Relaxed surfaces of Li2Pb2S3 (R-3m)

Miller indices refer to the conventional cell with roughly a = 4.1 Å, c = 30.4 Å. A slab's termination, or an adsorbate's site, needn't be the most stable one. Unless it was free, the lattice is the bulk crystal's, which may come from another functional.

A (01-15) slab (8 Li, 8 Pb and 12 S atoms), relaxed in r2SCAN+rVV10:
28
Lattice="4.1372 0 0 2.0686 11.9107 0 0 0 25.606" pbc="T T F"
Li 4.137 3.691 7.581
S 2.069 2.517 7.949
Pb 4.137 0.407 8.08
Pb 2.069 8.104 8.249
S 4.137 10.168 8.163
S 4.137 5.861 8.653
Li 2.069 4.628 9.205
Li 2.069 1.981 10.311
S 4.137 0.7 10.87
S 2.069 8.285 10.962
Pb 4.137 10.36 10.96
Pb 4.137 6.16 11.373
S 2.069 4.044 11.596
Li 4.137 2.829 12.223
Li 4.137 0.1 13.383
S 4.137 10.796 14.01
Pb 2.069 8.68 14.233
Pb 2.069 4.48 14.646
S 4.137 6.555 14.644
S 4.137 2.23 14.736
Li 2.069 0.948 15.295
Li 4.137 10.212 16.401
S 2.069 8.979 16.953
S 2.069 4.672 17.443
Pb 4.137 6.736 17.357
Pb 4.137 2.522 17.526
S 2.069 0.412 17.657
Li 2.069 11.149 18.025

A (01-18) slab (8 Li, 8 Pb and 12 S atoms), relaxed in r2SCAN+rVV10:
28
Lattice="4.1372 0 0 0 14.0532 0 0 0 23.6267" pbc="T T F"
S 0 4.927 7.413
Pb 2.069 7.119 7.512
Li 2.069 3.722 7.62
S 0 9.17 7.989
Pb 2.069 11.245 8.29
Li 2.069 0.429 8.462
S 0 13.341 8.668
S 2.069 2.458 9.685
Pb 0 4.563 10.087
Li 0 1.157 10.244
S 2.069 6.722 10.196
Pb 0 8.717 10.693
Li 0 12.318 10.84
S 2.069 10.965 11.05
S 0 0.09 12.577
Li 2.069 12.79 12.787
Pb 2.069 2.338 12.934
S 0 4.333 13.431
Li 2.069 9.898 13.383
Pb 2.069 6.492 13.54
S 0 8.596 13.942
S 2.069 11.767 14.959
Li 0 10.626 15.165
Pb 0 13.863 15.336
S 2.069 1.885 15.638
Li 0 7.333 16.007
Pb 0 3.936 16.115
S 2.069 6.128 16.214

A (01-12) slab (16 Li, 16 Pb and 24 S atoms), relaxed in r2SCAN+rVV10 with the first 24 atoms held:
56
Lattice="8.2744 0 0 0 10.5788 0 0 0 28.3815" pbc="T T F"
S 0 4.963 11.457
S 4.137 4.963 11.457
S 2.069 1.571 11.896
S 6.206 1.571 11.896
Li 2.069 3.96 12.45
Li 6.206 3.96 12.45
Pb 0 10.123 12.653
Pb 4.137 10.123 12.653
S 2.069 8.152 13.422
S 6.206 8.152 13.422
Pb 0 6.18 14.191
Pb 4.137 6.18 14.191
Li 2.069 1.765 14.393
Li 6.206 1.765 14.393
S 2.069 4.154 14.947
S 6.206 4.154 14.947
S 0 0.762 15.387
S 4.137 0.762 15.387
Li 0 3.151 15.941
Li 4.137 3.151 15.941
Pb 2.069 9.314 16.143
Pb 6.206 9.314 16.143
S 0 7.343 16.912
S 4.137 7.343 16.912
Pb 0 7.443 7.37
Li 2.013 3.401 7.745
Li 6.261 3.401 7.745
S 1.94 5.772 8.066
S 6.334 5.772 8.066
S 0 2.342 8.516
S 4.137 2.47 8.476
Li 4.137 4.947 8.906
Li 0 4.717 9.077
Pb 2.128 0.456 9.272
Pb 6.147 0.456 9.272
S 0 8.919 9.779
S 4.137 9.054 9.998
Pb 2.107 7.013 10.662
Pb 6.168 7.013 10.662
Li 0 2.606 10.924
Li 4.137 2.652 10.887
Li 0 0.921 17.796
Pb 1.999 5.345 17.754
Pb 6.275 5.345 17.754
Li 4.137 0.833 17.891
S 0 3.302 18.382
S 4.137 3.275 18.609
S 1.99 10.459 18.787
S 6.284 10.459 18.787
Li 1.984 2.244 19.163
Li 6.29 2.244 19.163
Pb 0 8.513 19.502
Pb 4.137 8.339 19.564
S 2.172 6.464 20.339
S 6.102 6.464 20.339
Pb 4.137 4.825 20.998

A (0 1 -1 11) slab (20 Li, 20 Pb and 30 S atoms), relaxed in r2SCAN+rVV10 with the first 28 atoms held:
70
Lattice="8.2744 0 0 2.0686 16.6972 0 0 0 25.477" pbc="T T F"
S 4.137 16.48 10.995
S 8.274 16.48 10.995
Pb 4.137 1.801 11.633
Pb 8.274 1.801 11.633
S 2.069 9.59 11.888
S 6.206 9.59 11.888
Li 4.137 8.186 12.033
Li 8.274 8.186 12.033
Li 4.137 5.258 12.169
Li 8.274 5.258 12.169
S 2.069 3.854 12.315
S 6.206 3.854 12.315
Pb 4.137 11.643 12.57
Pb 8.274 11.643 12.57
S 2.069 13.661 13.207
S 6.206 13.661 13.207
Pb 4.137 15.679 13.844
Pb 8.274 15.679 13.844
S 4.137 6.771 14.099
S 8.274 6.771 14.099
Li 2.069 5.367 14.244
Li 6.206 5.367 14.244
Li 2.069 2.439 14.381
Li 6.206 2.439 14.381
S 4.137 1.035 14.526
S 8.274 1.035 14.526
Pb 2.069 8.824 14.781
Pb 6.206 8.824 14.781
Pb 8.275 7.552 7.529
Li 8.263 14.078 7.618
S 6.151 15.233 7.635
S 2.103 15.256 7.641
Li 4.133 13.877 7.669
S 1.894 9.341 7.947
Li 8.274 10.703 7.853
S 6.379 9.34 7.952
Li 4.136 10.042 7.987
Pb 2.058 0.571 8.307
Pb 6.252 0.65 8.338
S 4.156 2.646 8.932
S 8.251 2.609 8.931
S 8.278 12.465 9.43
S 4.131 12.23 9.517
Pb 2.151 4.581 9.564
Pb 6.153 4.563 9.552
Li 1.99 10.945 9.791
Li 6.281 10.949 9.792
Li 2.154 8.03 9.977
Li 6.116 8.02 9.975
S 4.123 6.585 10.216
S 8.283 6.69 10.169
Pb 2.074 14.372 10.232
Pb 6.197 14.384 10.217
S 8.275 10.884 15.223
S 4.136 10.813 15.392
Pb 2.01 12.904 15.904
Pb 6.261 12.909 15.902
Li 4.138 2.925 16.15
Li 8.273 2.794 16.165
S 2.002 4.005 16.213
S 6.272 4.006 16.215
Li 2.087 16.174 16.433
Li 6.187 16.188 16.443
S 4.138 14.923 16.526
S 8.273 14.939 16.543
Pb 8.274 6.016 16.82
Pb 4.138 6.131 16.918
S 2.173 8.041 17.521
S 6.1 8.042 17.52
Pb 4.136 9.758 17.983
